Relaxed point defects in Cu10Hg3Zn2Sn5S20 (C2)

Each is one defect in a periodic cell, named by the atoms that it adds and removes. Nearby atoms may have rearranged, and its site needn't be the most stable one. Unless it was free, the lattice is the bulk crystal's, which may come from another functional.

S in place of one Cu atom (Cu29Hg9S61Sn15Zn6, charge +1), loosely relaxed in r2SCAN:
120
Lattice="6.1092 -8.2626 -0.001 6.1092 8.2626 -0.001 -0.2057 0 24.6166" pbc="T T T"
Hg 6.11 -5.499 0.009
Hg 6.118 0.021 0.022
Hg 6.114 5.527 0.014
S 4.075 -4.051 0.589
S 10.178 -1.302 0.587
S 4.074 1.454 0.597
Cu 2.41 0.015 1.245
Cu 8.523 2.77 1.241
Cu 8.52 -2.741 1.252
S 6.8 -6.929 2.012
S 6.802 -1.42 2.016
S 6.801 4.086 2.006
Sn 4.821 -2.749 2.511
Sn 10.926 0.006 2.504
Sn 4.822 2.761 2.514
S 8.946 -4.174 2.989
S 2.837 -1.418 2.982
S 8.945 1.337 2.979
Cu 7.232 -5.492 3.748
Cu 7.234 0.022 3.747
Cu 7.233 5.527 3.737
S 5.565 -4.07 4.426
S 5.568 1.439 4.43
S 5.561 6.94 4.412
Hg 9.627 -2.753 5.01
Hg 3.524 0.002 4.999
Hg 9.623 2.764 4.998
S 7.595 -1.301 5.596
S 1.485 1.445 5.598
S 7.589 4.208 5.586
Cu 5.971 -2.765 6.28
Cu 12.075 -0.023 6.262
Cu 5.979 2.736 6.288
S 4.229 -1.459 6.993
S 10.342 1.29 6.976
S 4.231 4.036 6.995
Sn 2.244 -2.776 7.506
Sn 8.371 -0.029 7.516
Sn 2.259 2.712 7.522
S 6.46 -4.122 8.076
S 6.456 1.385 8.092
S 6.421 6.881 8.059
Cu 4.73 -5.52 8.679
Cu 4.726 -0.015 8.714
Cu 4.72 5.466 8.722
S 9.051 4.022 9.339
S 9.05 -1.478 9.382
S 2.916 1.247 9.385
Zn 7.181 -2.811 9.871
Zn 1.02 -0.083 9.88
Zn 7.175 2.727 9.872
S 5.282 -6.963 10.395
S 5.279 -1.487 10.404
S 5.267 4.005 10.44
Cu 3.482 -2.791 11.039
Cu 9.662 -0.038 11.086
Cu 3.496 2.71 11.071
S 1.733 -1.433 11.609
S 7.881 -4.142 11.705
S 7.953 1.405 11.683
Sn 5.943 -5.544 12.245
Sn 6.144 -0.126 12.207
Sn 5.988 5.492 12.247
S 4.074 -4.092 12.851
S 10.176 -1.394 12.886
S 4.369 1.579 12.898
Cu 8.453 -2.804 13.506
Cu 8.48 2.759 13.484
S 2.966 0.457 13.959
S 6.758 4.148 14.149
S 6.467 -6.782 14.244
S 6.711 -1.432 14.174
Zn 4.888 -2.842 14.652
Zn 10.856 -0.033 14.677
Zn 4.933 2.912 14.84
S 9.01 1.326 15.211
S 2.939 4.062 15.248
S 3.021 -1.596 15.391
Cu 7.211 -5.449 15.936
Cu 7.275 0.008 15.895
Cu 7.262 5.531 15.93
S 5.588 1.46 16.535
S 5.508 6.947 16.504
S 5.526 -4.032 16.558
Sn 9.709 -2.734 17.099
Sn 3.647 0.083 17.099
Sn 9.74 2.762 17.064
S 7.742 -1.416 17.615
S 1.627 1.332 17.604
S 7.781 4.116 17.627
Cu -0.1 0.017 18.332
Cu 5.999 -2.694 18.369
Cu 6.047 2.82 18.357
S 4.407 -1.199 19.03
S 10.496 1.497 18.997
S 4.381 4.249 19.014
Hg 2.415 -2.668 19.646
Hg 8.485 0.026 19.627
Hg 2.356 2.772 19.624
S 6.426 -4.038 20.177
S 6.448 1.487 20.178
S 6.426 6.971 20.173
Cu 4.776 -5.472 20.868
Cu 4.786 0.076 20.897
Cu 4.778 5.544 20.878
S 3.065 -4.139 21.62
S 9.163 -1.398 21.621
S 3.049 1.374 21.634
Sn 7.178 -2.73 22.101
Sn 1.068 0.023 22.098
Sn 7.189 2.795 22.104
S 5.202 -6.911 22.591
S 5.213 -1.386 22.602
S 5.205 4.109 22.601
Cu 3.506 -2.714 23.373
Cu 9.608 0.027 23.372
Cu 3.498 2.793 23.387
S 7.926 -4.043 24.014
S 1.822 -1.289 24.007
S 7.936 1.466 24.003

Cu in place of one S atom (Cu31Hg9S59Sn15Zn6, charge +1), relaxed in r2SCAN:
120
Lattice="6.1092 -8.2626 -0.001 6.1092 8.2626 -0.001 -0.2057 0 24.6166" pbc="T T T"
Hg 6.134 5.521 0.03
Hg 6.184 -5.432 0.088
S 4.082 -4.058 0.606
S 10.181 -1.337 0.609
S 4.115 1.431 0.553
Cu 8.494 -2.762 1.196
Cu 8.522 2.76 1.245
Cu 2.447 0.023 1.259
S 6.822 -6.94 2.028
S 6.802 -1.427 2.01
S 6.82 4.097 2.027
Sn 4.827 -2.756 2.542
Sn 10.942 -0.003 2.519
Sn 4.845 2.737 2.49
S 8.964 -4.184 2.936
S 2.859 -1.403 3
S 8.972 1.344 2.988
Cu 7.254 0.025 3.741
Cu 7.273 -5.488 3.761
Cu 7.259 5.542 3.766
S 5.603 -4.066 4.447
S 5.596 1.457 4.429
S 5.585 6.957 4.441
Hg 9.647 -2.773 4.984
Hg 3.56 0.012 5.039
Hg 9.661 2.754 5.03
S 7.638 -1.282 5.599
S 1.529 1.473 5.616
S 7.641 4.23 5.615
Cu 6.023 -2.753 6.298
Cu 12.126 -0.001 6.294
Cu 6.017 2.757 6.295
S 4.284 -1.436 7.017
S 10.389 1.317 7.014
S 4.273 4.079 6.995
Sn 2.301 -2.753 7.545
Sn 8.408 -0.003 7.531
Sn 2.3 2.757 7.542
S 6.5 -4.084 8.113
S 6.502 1.424 8.107
S 6.499 6.93 8.109
Cu 4.776 -5.497 8.731
Cu 4.779 0.013 8.734
Cu 4.769 5.519 8.721
S 9.095 -1.439 9.394
S 2.988 1.311 9.396
S 9.1 4.065 9.4
Zn 7.211 -2.746 9.915
Zn 1.1 0.006 9.914
Zn 7.211 2.763 9.914
S 5.323 4.083 10.445
S 5.328 -6.934 10.454
S 5.329 -1.425 10.459
Cu 3.568 -2.764 11.121
Cu 9.674 -0.006 11.115
Cu 3.564 2.749 11.113
S 7.939 -4.101 11.71
S 1.828 -1.353 11.708
S 7.942 1.412 11.715
Sn 6.028 -5.506 12.296
Sn 6.024 0.013 12.295
Sn 6.019 5.512 12.29
S 4.114 -4.107 12.926
S 10.221 -1.343 12.919
S 4.105 1.404 12.913
Cu 8.479 -2.747 13.493
Cu 2.37 -0.005 13.495
Cu 8.473 2.754 13.513
S 6.721 -6.924 14.173
S 6.736 -1.39 14.177
S 6.702 4.099 14.173
Zn 4.862 -2.707 14.653
Zn 10.955 0.02 14.688
Zn 4.822 2.774 14.681
S 2.953 -1.437 15.225
S 2.941 4.095 15.229
S 9.068 1.339 15.256
Cu 7.318 -5.524 15.889
Cu 7.275 0.041 15.901
Cu 7.25 5.559 15.874
S 5.602 -4.064 16.485
S 5.543 1.446 16.503
S 5.546 6.987 16.535
Sn 9.757 -2.725 17.063
Sn 3.644 0.019 17.058
Sn 9.731 2.842 17.051
S 7.734 4.116 17.6
S 7.85 -1.319 17.672
S 1.701 1.356 17.651
Cu 5.98 -2.527 18.053
Cu -0.026 0.019 18.343
Cu 5.986 2.801 18.308
S 4.653 -6.498 19.045
S 4.397 -1.275 19.024
S 4.373 4.255 19.011
Hg 2.34 -2.732 19.613
Hg 2.244 2.961 19.681
Cu 5.887 -4.528 19.768
Hg 8.557 0.088 19.777
S 6.449 1.499 20.146
S 6.397 6.964 20.187
Cu 4.789 0.085 20.88
Cu 4.717 5.539 20.885
Cu 4.279 -5.832 21.149
S 9.059 -1.497 21.636
S 3.042 1.385 21.581
S 2.968 -4.122 21.687
Sn 7.059 -3.038 21.718
Sn 1.084 0 22.097
Sn 7.095 2.762 22.15
S 5.235 -1.486 22.464
S 5.153 4.113 22.616
S 5.191 -7.033 22.755
Cu 3.55 -2.679 23.42
Cu 9.49 -0.053 23.402
Cu 3.421 2.784 23.373
S 7.87 -3.999 23.884
S 1.842 -1.286 24.017
S 7.88 1.438 24.03
Hg 5.882 -0.143 24.549

Cu in place of one S atom (Cu31Hg9S59Sn15Zn6, charge -1), relaxed in r2SCAN:
120
Lattice="6.1092 -8.2626 -0.001 6.1092 8.2626 -0.001 -0.2057 0 24.6166" pbc="T T T"
S 4.082 -4.014 0.591
S 10.189 -1.276 0.598
S 4.067 1.5 0.57
Cu 8.51 -2.697 1.244
Cu 8.525 2.813 1.246
Cu 2.42 0.065 1.254
S 6.805 -6.887 2.028
S 6.8 -1.367 2.02
S 6.804 4.131 2.019
Sn 4.838 -2.721 2.514
Sn 10.946 0.024 2.513
Sn 4.832 2.782 2.499
S 8.97 -4.128 2.987
S 2.862 -1.374 2.992
S 8.974 1.38 2.987
Cu 7.263 -5.445 3.761
Cu 7.262 0.065 3.76
Cu 7.259 5.568 3.755
S 5.593 -4.026 4.442
S 5.588 1.482 4.436
S 5.589 6.984 4.445
Hg 9.663 -2.749 5.035
Hg 3.557 0.018 5.032
Hg 9.671 2.763 5.032
S 7.652 -1.25 5.615
S 1.536 1.499 5.614
S 7.648 4.248 5.606
Cu 6.035 -2.731 6.302
Cu 12.138 0.016 6.303
Cu 6.029 2.772 6.301
S 4.286 -1.422 7.016
S 10.402 1.338 7.024
S 4.286 4.083 7.027
Sn 2.314 -2.756 7.547
Sn 8.431 0.002 7.559
Sn 2.311 2.754 7.558
S 6.518 -4.073 8.102
S 6.522 1.432 8.106
S 6.519 6.931 8.101
Cu 4.801 0.02 8.742
Cu 4.807 -5.493 8.759
Cu 4.801 5.524 8.756
S 9.113 -1.446 9.405
S 3.007 1.307 9.399
S 9.117 4.071 9.4
Zn 7.229 -2.771 9.941
Zn 1.094 0.009 9.923
Zn 7.238 2.747 9.933
S 5.359 -6.94 10.436
S 5.355 -1.428 10.446
S 5.37 4.08 10.464
Cu 3.589 -2.754 11.127
Cu 9.731 -0.001 11.119
Cu 3.587 2.748 11.124
S 7.979 -4.096 11.694
S 1.842 -1.339 11.711
S 7.963 1.391 11.713
Sn 6.043 -0.01 12.311
Sn 6.064 5.493 12.334
Sn 6.111 -5.618 12.447
S 4.146 -4.13 12.874
S 10.288 -1.326 12.937
S 4.119 1.384 12.906
Cu 8.531 -2.75 13.458
Cu 8.524 2.758 13.505
Cu 2.477 -0.098 13.554
S 6.762 -1.436 14.149
S 6.715 4.054 14.186
Zn 4.911 -2.825 14.628
S 0.819 1.125 14.617
Zn 4.861 2.7 14.728
Zn 10.972 -0.028 14.782
S 3.048 -1.645 15.152
S 9.078 1.293 15.23
S 3.033 4.136 15.224
Cu 7.182 -5.114 15.658
Cu 7.246 0.008 15.872
Cu 7.329 5.476 15.918
S 5.5 1.37 16.521
S 5.508 -4.005 16.592
S 5.607 6.916 16.609
Cu 1.094 0.985 16.869
Sn 3.424 0.024 16.978
Sn 9.713 2.765 17.078
Sn 9.756 -2.783 17.204
S 7.765 -1.426 17.599
S 7.709 4.023 17.647
Cu 5.893 2.767 18.331
Cu 5.999 -2.654 18.42
Cu 11.785 -0.141 18.544
S 4.354 -1.184 18.964
Hg 1.831 2.195 18.954
S 10.423 1.533 19.071
S 4.191 4.09 19.071
Hg 2.451 -2.712 19.533
Hg 8.388 0.003 19.625
S 6.453 -4.043 20.175
S 6.383 1.468 20.193
S 6.416 6.865 20.26
Cu 4.678 5.45 20.832
Cu 4.786 -5.396 20.918
Cu 4.656 0.11 20.854
S 2.936 1.461 21.503
S 3.022 -4.113 21.631
S 9.136 -1.398 21.633
Sn 7.139 -2.736 22.064
Sn 1.08 0.05 22.084
Sn 7.163 2.792 22.086
S 5.181 -6.915 22.593
S 5.174 -1.359 22.569
S 5.17 4.09 22.614
Cu 3.418 2.783 23.306
Cu 3.479 -2.682 23.365
Cu 9.57 0.04 23.368
S 7.896 -4.008 24.018
S 1.805 -1.251 24.027
S 7.917 1.493 24.022
Hg 5.899 -5.496 24.594
Hg 5.887 0.022 24.583
Hg 5.908 5.531 24.581

Cu in place of one S atom (Cu31Hg9S59Sn15Zn6, charge -3), loosely relaxed in r2SCAN:
120
Lattice="6.1092 -8.2626 -0.001 6.1092 8.2626 -0.001 -0.2057 0 24.6166" pbc="T T T"
S 4.066 -4.021 0.6
S 10.171 -1.279 0.597
S 4.046 1.499 0.586
Cu 8.491 -2.692 1.245
Cu 8.49 2.822 1.22
Cu 2.394 0.072 1.262
S 6.781 -6.875 2.037
S 6.785 -1.357 2.022
S 6.782 4.133 2.026
Sn 4.829 -2.717 2.506
Sn 10.93 0.021 2.506
Sn 4.818 2.778 2.51
S 8.965 -4.114 2.998
S 2.857 -1.365 3
S 8.957 1.382 2.956
Cu 7.245 5.582 3.746
Cu 7.254 -5.43 3.763
Cu 7.253 0.082 3.756
S 5.584 -4.006 4.437
S 5.581 6.998 4.446
S 5.585 1.494 4.456
Hg 3.55 0.026 5.045
Hg 9.65 2.772 4.994
Hg 9.654 -2.74 5.055
S 7.66 -1.219 5.61
S 1.545 1.524 5.613
S 7.649 4.27 5.594
Cu 6.031 -8.221 6.296
Cu 6.035 -2.697 6.28
Cu 6.037 2.797 6.31
S 4.291 -1.405 7.016
S 10.406 1.38 6.967
S 4.293 4.103 7.037
Sn 2.311 -2.741 7.551
Sn 8.454 0.042 7.559
Sn 2.308 2.776 7.577
S 6.518 -4.04 8.069
S 6.542 1.468 8.117
S 6.525 6.953 8.083
Cu 4.807 -5.444 8.718
Cu 4.816 0.054 8.739
Cu 4.811 5.555 8.768
S 3.025 -4.165 9.39
S 9.121 -1.411 9.383
S 3.022 1.326 9.391
Zn 7.227 -2.724 9.913
Zn 1.089 0.036 9.927
Zn 7.264 2.773 9.972
S 5.34 -6.947 10.32
S 5.361 -1.394 10.433
S 5.407 4.112 10.469
Cu 3.602 -2.732 11.119
Cu 9.753 0.01 11.133
Cu 3.617 2.761 11.124
S 8.059 -4 11.596
S 1.866 -1.297 11.702
S 7.992 1.406 11.728
Sn 6.075 -0.012 12.329
Sn 6.209 -5.642 12.411
Sn 6.095 5.541 12.351
S 4.172 -4.11 12.831
S 4.155 1.393 12.893
S 10.304 -1.31 12.951
Cu 8.56 -2.779 13.471
Cu 8.56 2.797 13.516
Cu 2.526 -0.09 13.576
S 6.796 -1.462 14.139
S 6.754 4.113 14.199
Zn 4.913 -2.851 14.623
S 0.851 1.039 14.678
Zn 4.905 2.721 14.729
Zn 11.011 -0.02 14.801
S 3.12 -1.605 15.197
S 9.119 1.305 15.221
S 3.016 4.05 15.195
Cu 7.2 -5.225 15.692
Cu 7.357 -0.051 15.868
Cu 7.361 5.553 15.953
S 5.684 1.398 16.47
S 5.529 -4.062 16.583
S 5.693 7.053 16.686
Cu 1.089 0.753 16.862
Sn 3.56 0.14 17.011
Sn 9.706 2.766 17.093
Sn 9.85 -2.844 17.194
S 7.773 -1.512 17.574
S 7.701 4.053 17.654
Cu 5.869 2.788 18.312
Cu 6.07 -2.761 18.432
Cu 11.855 0.001 18.673
S 4.447 -1.247 18.969
Hg 1.575 2.001 18.989
S 10.265 1.52 19.126
S 4.079 3.955 19.096
Hg 2.439 -2.615 19.482
Hg 8.288 -0.076 19.558
S 6.45 -4.11 20.232
S 6.34 1.458 20.196
S 6.344 6.817 20.297
Cu 4.639 0.062 20.845
Cu 4.59 5.379 20.786
Cu 4.702 -5.394 20.918
S 2.915 1.392 21.534
S 2.967 -4.088 21.637
S 9.098 -1.425 21.629
Sn 7.108 -2.75 22.072
Sn 1.04 0.007 22.094
Sn 7.136 2.782 22.055
S 5.141 -6.931 22.597
S 5.141 -1.373 22.599
S 5.131 4.059 22.618
Cu 3.375 2.754 23.294
Cu 3.435 -2.688 23.378
Cu 9.532 0.014 23.351
S 7.875 -4.02 24.041
S 7.891 1.491 24.012
S 1.764 -1.267 24.069
Hg 5.872 5.491 24.549
Hg 5.88 -5.517 24.563
Hg 5.867 0.027 24.563

Cu in place of one S atom (Cu31Hg9S59Sn15Zn6, charge -2, atomic moments summing to 0.8 μB), loosely relaxed in r2SCAN:
120
Lattice="6.1092 -8.2626 -0.001 6.1092 8.2626 -0.001 -0.2057 0 24.6166" pbc="T T T"
S 4.075 -4.022 0.596
S 10.178 -1.283 0.594
S 4.058 1.492 0.586
Cu 8.501 -2.7 1.245
Cu 8.506 2.813 1.222
Cu 2.405 0.066 1.264
S 6.792 -6.88 2.033
S 6.794 -1.364 2.021
S 6.793 4.126 2.023
Sn 4.834 -2.72 2.509
Sn 10.938 0.02 2.507
Sn 4.824 2.778 2.509
S 8.971 -4.12 2.994
S 2.862 -1.371 2.999
S 8.965 1.38 2.963
Cu 7.252 5.576 3.746
Cu 7.259 -5.435 3.762
Cu 7.259 0.075 3.758
S 5.589 -4.013 4.44
S 5.59 1.491 4.447
S 5.585 6.992 4.443
Hg 9.66 -2.74 5.05
Hg 3.553 0.029 5.038
Hg 9.656 2.772 5
S 7.661 -1.225 5.612
S 1.542 1.518 5.615
S 7.649 4.265 5.597
Cu 6.037 -2.703 6.285
Cu 12.137 0.036 6.296
Cu 6.035 2.792 6.306
S 4.29 -1.406 7.014
S 10.4 1.368 6.984
S 4.291 4.1 7.033
Sn 2.31 -2.737 7.543
Sn 8.443 0.034 7.559
Sn 2.307 2.778 7.566
S 6.517 -4.043 8.081
S 6.534 1.462 8.112
S 6.522 6.953 8.091
Cu 4.799 -5.444 8.724
Cu 4.807 0.054 8.736
Cu 4.803 5.553 8.762
S 3.01 -4.164 9.39
S 9.113 -1.416 9.394
S 3.014 1.329 9.393
Zn 7.221 -2.734 9.927
Zn 1.091 0.036 9.926
Zn 7.244 2.778 9.956
S 5.347 -6.928 10.353
S 5.355 -1.392 10.435
S 5.382 4.111 10.469
Cu 3.591 -2.723 11.115
Cu 9.75 0.023 11.127
Cu 3.595 2.766 11.128
S 8.012 -4.037 11.64
S 1.855 -1.303 11.708
S 7.979 1.412 11.719
Sn 6.062 0.001 12.318
Sn 6.081 5.532 12.341
Sn 6.15 -5.63 12.419
S 4.161 -4.103 12.837
S 10.302 -1.301 12.947
S 4.137 1.398 12.903
Cu 8.547 -2.753 13.456
Cu 8.561 2.79 13.507
Cu 2.508 -0.089 13.571
S 6.776 -1.446 14.139
S 6.747 4.097 14.186
Zn 4.911 -2.844 14.624
S 0.861 1.075 14.688
Zn 4.905 2.72 14.721
Zn 11.021 -0.025 14.803
S 3.085 -1.628 15.178
S 9.121 1.301 15.216
S 3.047 4.114 15.212
Cu 7.204 -5.155 15.65
Cu 7.323 -0.013 15.85
Cu 7.345 5.517 15.941
S 5.612 1.386 16.485
S 5.531 -4.04 16.586
S 5.614 6.94 16.67
Cu 1.111 0.887 16.885
Sn 3.513 0.077 16.987
Sn 9.719 2.761 17.084
Sn 9.783 -2.819 17.209
S 7.772 -1.469 17.572
S 7.714 4.033 17.65
Cu 5.892 2.772 18.315
Cu 6.044 -2.716 18.42
Cu 11.853 -0.068 18.623
S 4.411 -1.224 18.967
S 10.319 1.505 19.097
Hg 1.617 1.962 19.085
S 4.138 4.017 19.064
Hg 2.452 -2.67 19.502
Hg 8.315 -0.048 19.595
S 6.45 -4.085 20.202
S 6.348 1.461 20.192
S 6.375 6.816 20.293
Cu 4.623 5.396 20.802
Cu 4.734 -5.412 20.905
Cu 4.644 0.07 20.853
S 2.922 1.399 21.546
S 2.995 -4.108 21.632
S 9.11 -1.427 21.625
Sn 7.117 -2.763 22.066
Sn 1.048 0.003 22.11
Sn 7.147 2.783 22.067
S 5.156 -6.934 22.593
S 5.156 -1.379 22.587
S 5.143 4.064 22.614
Cu 3.397 2.764 23.313
Cu 3.452 -2.693 23.373
Cu 9.543 0.014 23.351
S 7.881 -4.022 24.031
S 7.901 1.485 24.009
S 1.78 -1.273 24.065
Hg 5.885 -5.517 24.575
Hg 5.878 0.016 24.574
Hg 5.879 5.492 24.566

Cu in place of one Zn atom (Cu31Hg9S60Sn15Zn5, charge -1), relaxed in r2SCAN:
120
Lattice="6.1092 -8.2626 -0.001 6.1092 8.2626 -0.001 -0.2057 0 24.6166" pbc="T T T"
Hg 6.11 -5.51 0.019
Hg 6.111 0.003 0.02
Hg 6.109 5.511 0.018
S 4.085 -4.035 0.6
S 10.192 -1.281 0.592
S 4.085 1.473 0.6
Cu 8.526 -2.718 1.253
Cu 2.415 0.036 1.257
Cu 8.526 2.789 1.255
S 6.808 -6.906 2.036
S 6.809 -1.398 2.034
S 6.808 4.111 2.034
Sn 4.829 -2.737 2.539
Sn 10.939 0.011 2.535
Sn 4.829 2.771 2.539
S 8.969 -4.139 2.996
S 2.859 -1.384 3
S 8.971 1.368 2.996
Cu 7.263 -5.456 3.779
Cu 7.26 0.054 3.772
Cu 7.254 5.564 3.775
S 5.582 -4.049 4.447
S 5.577 1.457 4.449
S 5.579 6.972 4.451
Hg 9.644 -2.745 5.072
Hg 3.524 0.011 5.085
Hg 9.634 2.772 5.074
S 7.623 -1.263 5.621
S 1.514 1.491 5.626
S 7.626 4.244 5.618
Cu 6.01 -2.752 6.312
Cu 12.131 -0.008 6.329
Cu 6.008 2.764 6.312
S 4.26 -1.449 7.026
S 10.381 1.316 7.016
S 4.267 4.076 7.023
Sn 2.238 -2.721 7.577
Sn 8.4 0.003 7.565
Sn 2.303 2.724 7.598
S 6.487 -4.101 8.102
S 6.48 1.414 8.109
S 6.486 6.959 8.141
Cu 4.736 0.027 8.743
Cu 4.795 5.528 8.74
Cu 4.765 -5.508 8.762
S 9.079 -1.46 9.398
S 2.941 1.275 9.417
S 9.078 4.059 9.386
Zn 7.183 -2.772 9.915
Cu 1.086 -0.009 9.938
Zn 7.194 2.756 9.919
S 5.34 -6.974 10.426
S 5.307 -1.442 10.443
S 5.315 4.068 10.457
Cu 3.534 -2.766 11.124
Cu 9.689 -0.007 11.107
Cu 3.55 2.724 11.096
S 7.911 -4.128 11.698
S 1.814 -1.344 11.67
S 7.923 1.384 11.697
Sn 5.985 -5.552 12.251
Sn 6.001 -0.009 12.285
Sn 6.054 5.523 12.278
S 4.091 -4.126 12.905
S 10.206 -1.384 12.895
S 4.085 1.38 12.906
Cu 8.46 -2.779 13.486
Cu 2.339 -0.034 13.469
Cu 8.459 2.736 13.489
S 6.693 -6.944 14.151
S 6.695 -1.433 14.153
S 6.69 4.069 14.16
Zn 4.83 -2.775 14.667
Zn 10.945 -0.024 14.653
Zn 4.829 2.738 14.668
S 2.941 -1.457 15.207
S 9.051 1.29 15.209
S 2.934 4.047 15.211
Cu 7.248 -5.504 15.86
Cu 7.254 0.006 15.866
Cu 7.26 5.514 15.863
S 5.531 -4.086 16.505
S 5.528 1.419 16.504
S 5.533 6.928 16.499
Sn 9.73 -2.756 17.042
Sn 3.617 -0.008 17.046
Sn 9.728 2.751 17.041
S 7.748 -1.441 17.589
S 1.639 1.315 17.588
S 7.75 4.069 17.592
Cu 6.007 -2.743 18.315
Cu -0.1 0.009 18.311
Cu 6.007 2.764 18.311
S 4.387 -1.26 19.002
S 10.495 1.493 18.992
S 4.385 4.248 18.994
Hg 2.379 -2.751 19.573
Hg 8.486 0.006 19.569
Hg 2.378 2.753 19.569
S 6.436 -4.053 20.166
S 6.434 1.457 20.165
S 6.435 6.966 20.165
Cu 4.764 -5.463 20.854
Cu 4.765 0.047 20.859
Cu 4.764 5.555 20.854
S 3.047 -4.142 21.624
S 9.155 -1.387 21.618
S 3.046 1.368 21.624
Sn 7.18 -2.74 22.085
Sn 1.07 0.015 22.086
Sn 7.18 2.77 22.085
S 5.208 -6.906 22.585
S 5.209 -1.398 22.589
S 5.207 4.111 22.585
Cu 3.495 -2.71 23.375
Cu 9.602 0.045 23.369
Cu 3.495 2.798 23.376
S 7.924 -4.034 24.016
S 1.816 -1.278 24.019
S 7.925 1.475 24.017

Cu in place of one Sn atom (Cu31Hg9S60Sn14Zn6, charge -3), loosely relaxed in r2SCAN:
120
Lattice="6.1092 -8.2626 -0.001 6.1092 8.2626 -0.001 -0.2057 0 24.6166" pbc="T T T"
S 4.105 -4.058 0.584
S 10.19 -1.322 0.591
S 4.054 1.464 0.6
Cu 8.498 -2.729 1.22
Cu 2.364 0.015 1.153
Cu 8.504 2.81 1.209
S 6.796 -6.898 1.994
S 6.785 -1.393 2.004
S 6.785 4.136 1.983
Sn 4.817 -2.746 2.471
Sn 10.952 0.016 2.452
Sn 4.85 2.777 2.473
S 8.951 -4.163 2.981
S 2.839 -1.383 2.953
S 8.95 1.351 2.964
Cu 7.221 -5.475 3.716
Cu 7.221 0.045 3.726
Cu 7.238 5.554 3.713
S 5.576 -4.035 4.445
S 5.572 6.987 4.433
S 5.574 1.476 4.454
Hg 9.657 -2.744 4.948
Hg 3.542 -0.008 4.943
Hg 9.65 2.764 4.943
S 7.625 -1.261 5.602
S 1.517 1.493 5.603
S 7.625 4.254 5.597
Cu 5.997 -2.724 6.283
Cu 12.109 0.029 6.279
Cu 6 2.789 6.287
S 4.25 -1.42 7.017
S 10.356 1.336 7.003
S 4.245 4.091 7.01
Sn 2.284 -2.755 7.528
Sn 8.39 0.002 7.526
Sn 2.28 2.752 7.529
S 6.478 -4.08 8.1
S 6.479 1.43 8.1
S 6.48 6.935 8.097
Cu 4.748 -5.483 8.726
Cu 4.75 0.03 8.73
Cu 4.749 5.534 8.729
S 9.06 -1.442 9.398
S 2.951 1.31 9.405
S 9.06 4.064 9.401
Zn 7.179 -2.77 9.918
Zn 1.069 -0.016 9.919
Zn 7.178 2.739 9.919
S 5.313 -6.931 10.441
S 5.317 -1.421 10.446
S 5.314 4.085 10.444
Cu 3.556 -2.762 11.119
Cu 9.662 -0.008 11.118
Cu 3.555 2.745 11.123
S 7.915 -4.111 11.706
S 1.805 -1.358 11.708
S 7.915 1.398 11.704
Sn 6.009 -5.527 12.321
Sn 6.01 -0.015 12.325
Sn 6.009 5.49 12.324
S 4.102 -4.113 12.905
S 10.212 -1.358 12.901
S 4.105 1.398 12.914
Cu 8.476 -2.758 13.517
Cu 2.365 -0.006 13.52
Cu 8.469 2.751 13.516
S 6.704 -6.937 14.174
S 6.704 -1.43 14.178
S 6.705 4.081 14.184
Zn 4.825 -2.768 14.73
Zn 10.936 -0.018 14.732
Zn 4.829 2.736 14.747
S 2.956 -1.443 15.226
S 9.061 1.308 15.211
S 2.954 4.063 15.218
Cu 7.284 -5.503 15.915
Cu 7.283 0.008 15.914
Cu 7.276 5.512 15.925
S 5.541 -4.091 16.503
S 5.546 1.419 16.529
S 5.545 6.938 16.514
Sn 9.745 -2.752 17.114
Sn 3.612 0.006 17.13
Sn 9.711 2.774 17.11
S 7.768 -1.428 17.621
S 1.651 1.331 17.619
S 7.772 4.107 17.65
Cu 6.033 -2.753 18.344
Cu -0.051 -0.008 18.393
Cu 6.028 2.796 18.356
S 4.397 -1.295 19.008
S 10.527 1.48 18.986
S 4.361 4.231 19.018
Hg 8.488 0.065 19.667
Hg 2.199 -2.564 19.787
Hg 2.434 2.644 19.833
S 6.434 -4.085 20.163
S 6.405 1.444 20.194
S 6.389 7.075 20.285
Cu 4.818 -5.55 20.914
Cu 4.703 0.025 20.888
Cu 4.824 5.557 20.885
S 3.087 -4.177 21.602
S 9.167 -1.419 21.625
S 2.956 1.208 21.7
Sn 7.18 -2.762 22.081
Cu 1.065 -0.012 22.096
Sn 7.179 2.807 22.084
S 5.288 -7.068 22.51
S 5.194 -1.441 22.589
S 5.167 4.072 22.608
Cu 3.427 -2.719 23.347
Cu 3.431 2.718 23.309
Cu 9.655 0.025 23.351
S 1.854 -1.189 23.896
S 7.917 -4.063 24.021
S 7.941 1.458 23.993
Hg 5.845 -5.62 24.362
Hg 6.076 5.663 24.423
Hg 5.89 0.048 24.532
